Relaxed structures from a DFT study of star-C4 adsorbed on Mo(321)

They can include metastable forms and reference structures, such as a clean host or a free molecule. Learned potentials proposed many of the starting structures, and made any amorphous part.

A slab (C4Mo66), relaxed in rev-vdW-DF2 with the first 30 atoms held:
70
Lattice="9.9571 0 0 -1.9914 11.1768 0 0 0 22.5" pbc="T T F"
Mo 0 0 6
Mo 7.966 1.863 6
Mo 5.974 3.726 6
Mo 3.983 5.588 6
Mo 1.991 7.451 6
Mo 0 9.314 6
Mo 2.987 0.532 6.841
Mo 0.996 2.395 6.841
Mo 8.961 4.258 6.841
Mo 6.97 6.121 6.841
Mo 4.978 7.983 6.841
Mo 2.987 9.846 6.841
Mo 5.974 1.065 7.683
Mo 3.983 2.927 7.683
Mo 1.991 4.79 7.683
Mo 0 6.653 7.683
Mo 7.966 8.516 7.683
Mo 5.974 10.379 7.683
Mo 8.961 1.597 8.525
Mo 6.97 3.46 8.525
Mo 4.978 5.322 8.525
Mo 2.987 7.185 8.525
Mo 0.996 9.048 8.525
Mo -0.996 10.911 8.525
Mo 3.983 0.266 9.366
Mo 1.991 2.129 9.366
Mo 0 3.992 9.366
Mo 7.966 5.854 9.366
Mo 5.974 7.717 9.366
Mo 3.983 9.58 9.366
Mo 6.999 0.786 10.201
Mo 5.006 2.647 10.206
Mo 2.984 4.532 10.187
Mo 0.999 6.377 10.219
Mo -0.981 8.243 10.242
Mo 6.995 10.092 10.219
Mo 8.026 3.166 11.05
Mo 6.019 5.052 11.046
Mo 3.986 6.912 11.023
Mo 0.055 1.289 11.073
Mo 2.001 8.751 11.084
Mo 0.026 10.614 11.074
Mo 3.006 1.847 11.913
Mo 1.044 3.731 11.922
Mo -0.939 5.61 11.924
Mo 7.002 7.418 11.928
Mo 4.994 9.3 11.897
Mo 3.003 11.154 11.91
Mo 4.055 4.188 12.624
Mo 6.107 2.309 12.748
Mo 8.029 0.489 12.762
Mo 0.021 7.994 12.816
Mo 7.962 9.802 12.816
Mo 2.04 6.14 12.902
Mo 1.009 1.041 13.511
Mo 9.012 2.911 13.481
Mo 6.98 4.648 13.496
Mo 4.827 6.748 13.506
Mo 2.914 8.629 13.514
Mo 0.915 10.4 13.509
Mo -0.147 5.299 14.238
Mo 3.933 10.897 14.225
Mo 4.002 1.749 14.269
Mo 2.044 3.572 14.278
Mo 5.898 9.071 14.252
C 5.225 3.491 14.38
Mo 7.616 7.013 14.381
C 3.454 5.239 14.457
C 4.874 4.884 14.855
C 5.98 5.842 15.046

A slab (C4Mo66), relaxed in rev-vdW-DF2 with the first 30 atoms held:
70
Lattice="9.9571 0 0 -1.9914 11.1768 0 0 0 22.5" pbc="T T F"
Mo 0 0 6
Mo 7.966 1.863 6
Mo 5.974 3.726 6
Mo 3.983 5.588 6
Mo 1.991 7.451 6
Mo 0 9.314 6
Mo 2.987 0.532 6.841
Mo 0.996 2.395 6.841
Mo 8.961 4.258 6.841
Mo 6.97 6.121 6.841
Mo 4.978 7.983 6.841
Mo 2.987 9.846 6.841
Mo 5.974 1.065 7.683
Mo 3.983 2.927 7.683
Mo 1.991 4.79 7.683
Mo 0 6.653 7.683
Mo 7.966 8.516 7.683
Mo 5.974 10.379 7.683
Mo 8.961 1.597 8.525
Mo 6.97 3.46 8.525
Mo 4.978 5.322 8.525
Mo 2.987 7.185 8.525
Mo 0.996 9.048 8.525
Mo -0.996 10.911 8.525
Mo 3.983 0.266 9.366
Mo 1.991 2.129 9.366
Mo 0 3.992 9.366
Mo 7.966 5.854 9.366
Mo 5.974 7.717 9.366
Mo 3.983 9.58 9.366
Mo 6.978 0.796 10.208
Mo 4.984 2.669 10.235
Mo 3.008 4.523 10.23
Mo 1.007 6.39 10.191
Mo -0.969 8.246 10.206
Mo 6.986 10.113 10.194
Mo 0.035 1.308 11.053
Mo 7.998 3.183 11.063
Mo 6.013 5.033 11.087
Mo 4.02 6.877 11.086
Mo 2.036 8.743 11.077
Mo 0.046 10.616 11.056
Mo 3.013 1.853 11.928
Mo 1.022 3.723 11.886
Mo -0.933 5.579 11.88
Mo 7.041 7.444 11.874
Mo 5.015 9.305 11.902
Mo 3.014 11.136 11.91
Mo 7.994 0.52 12.743
Mo 7.989 9.831 12.741
Mo 6.028 2.316 12.764
Mo 2.011 6.102 12.811
Mo 0.037 7.997 12.772
Mo 4.041 4.216 12.938
Mo 0.966 1.05 13.472
Mo 8.895 2.907 13.48
Mo 5.006 6.816 13.542
Mo 0.966 10.354 13.495
Mo 6.964 4.797 13.569
Mo 2.976 8.576 13.563
Mo -0.121 5.316 14.243
Mo 7.97 7.212 14.197
Mo 5.984 9.098 14.236
Mo 3.991 1.554 14.272
Mo 1.656 3.377 14.303
Mo 3.963 10.877 14.255
C 3.239 5.754 14.426
C 5.406 4.962 14.721
C 3.576 3.345 15.112
C 4.038 4.709 15.079

A slab (C4Mo66), relaxed in rev-vdW-DF2 with the first 30 atoms held:
70
Lattice="9.9571 0 0 -1.9914 11.1768 0 0 0 22.5" pbc="T T F"
Mo 0 0 6
Mo 7.966 1.863 6
Mo 5.974 3.726 6
Mo 3.983 5.588 6
Mo 1.991 7.451 6
Mo 0 9.314 6
Mo 2.987 0.532 6.841
Mo 0.996 2.395 6.841
Mo 8.961 4.258 6.841
Mo 6.97 6.121 6.841
Mo 4.978 7.983 6.841
Mo 2.987 9.846 6.841
Mo 5.974 1.065 7.683
Mo 3.983 2.927 7.683
Mo 1.991 4.79 7.683
Mo 0 6.653 7.683
Mo 7.966 8.516 7.683
Mo 5.974 10.379 7.683
Mo 8.961 1.597 8.525
Mo 6.97 3.46 8.525
Mo 4.978 5.322 8.525
Mo 2.987 7.185 8.525
Mo 0.996 9.048 8.525
Mo -0.996 10.911 8.525
Mo 3.983 0.266 9.366
Mo 1.991 2.129 9.366
Mo 0 3.992 9.366
Mo 7.966 5.854 9.366
Mo 5.974 7.717 9.366
Mo 3.983 9.58 9.366
Mo 6.981 0.801 10.191
Mo 5.006 2.658 10.206
Mo 3.004 4.524 10.194
Mo 1.005 6.384 10.208
Mo -0.99 8.257 10.234
Mo 6.991 10.111 10.23
Mo 0.037 1.289 11.087
Mo 8.011 3.156 11.076
Mo 6.02 5.028 11.056
Mo 4.018 6.897 11.053
Mo 2.024 8.772 11.064
Mo 0.039 10.622 11.088
Mo 3.058 1.856 11.875
Mo 1.032 3.717 11.902
Mo -0.968 5.548 11.909
Mo 6.996 7.441 11.928
Mo 5.005 9.312 11.886
Mo 3.05 11.168 11.881
Mo 4.006 4.243 12.741
Mo 2.02 6.109 12.744
Mo 7.986 0.513 12.811
Mo 6.012 2.409 12.773
Mo 0.056 7.904 12.764
Mo 8.024 9.804 12.937
Mo 1.02 1.227 13.543
Mo 6.94 4.766 13.495
Mo 4.95 6.638 13.472
Mo 2.923 8.497 13.482
Mo 8.949 2.992 13.56
Mo 0.99 10.386 13.57
Mo 3.987 1.622 14.197
Mo 2.001 3.509 14.235
Mo 3.862 10.906 14.244
Mo -0.019 5.29 14.256
Mo 7.975 7.14 14.272
Mo 5.642 8.968 14.303
C 9.211 0.158 14.427
C -0.568 10.551 14.72
C 7.561 8.928 15.113
C 8.023 10.293 15.079

A slab (C4Mo66), relaxed in rev-vdW-DF2 with the first 30 atoms held:
70
Lattice="9.9571 0 0 -1.9914 11.1768 0 0 0 22.5" pbc="T T F"
Mo 0 0 6
Mo 7.966 1.863 6
Mo 5.974 3.726 6
Mo 3.983 5.588 6
Mo 1.991 7.451 6
Mo 0 9.314 6
Mo 2.987 0.532 6.841
Mo 0.996 2.395 6.841
Mo 8.961 4.258 6.841
Mo 6.97 6.121 6.841
Mo 4.978 7.983 6.841
Mo 2.987 9.846 6.841
Mo 5.974 1.065 7.683
Mo 3.983 2.927 7.683
Mo 1.991 4.79 7.683
Mo 0 6.653 7.683
Mo 7.966 8.516 7.683
Mo 5.974 10.379 7.683
Mo 8.961 1.597 8.525
Mo 6.97 3.46 8.525
Mo 4.978 5.322 8.525
Mo 2.987 7.185 8.525
Mo 0.996 9.048 8.525
Mo -0.996 10.911 8.525
Mo 3.983 0.266 9.366
Mo 1.991 2.129 9.366
Mo 0 3.992 9.366
Mo 7.966 5.854 9.366
Mo 5.974 7.717 9.366
Mo 3.983 9.58 9.366
Mo 6.984 0.79 10.234
Mo 5.002 2.655 10.222
Mo 3.022 4.521 10.214
Mo 1.02 6.396 10.194
Mo -0.987 8.249 10.209
Mo 6.966 10.115 10.229
Mo 0.02 10.622 11.044
Mo 0.026 1.315 11.072
Mo 8.011 3.163 11.052
Mo 6.029 5.011 11.096
Mo 4.045 6.886 11.067
Mo 2.023 8.751 11.054
Mo 1.088 3.756 11.849
Mo 2.976 1.871 11.864
Mo -0.953 5.581 11.906
Mo 6.991 7.417 11.933
Mo 4.996 9.29 11.937
Mo 2.968 11.172 11.87
Mo 2.016 6.124 12.75
Mo -0.005 7.977 12.744
Mo 7.987 9.825 12.739
Mo 5.966 2.365 12.811
Mo 4.03 4.242 12.783
Mo 7.999 0.526 12.876
Mo 0.929 10.399 13.45
Mo 1.002 1.098 13.458
Mo 9.065 3.003 13.478
Mo 6.981 4.764 13.549
Mo 4.985 6.639 13.505
Mo 2.946 8.41 13.477
Mo 1.974 3.499 14.237
Mo 0.028 5.347 14.224
Mo 7.949 7.178 14.224
Mo 5.978 9.183 14.319
Mo 3.651 10.767 14.266
Mo 3.851 1.666 14.361
C 7.497 2.229 14.397
C 5.584 11.029 15.091
C 6.956 1.165 15.24
C 5.516 1.3 15.417
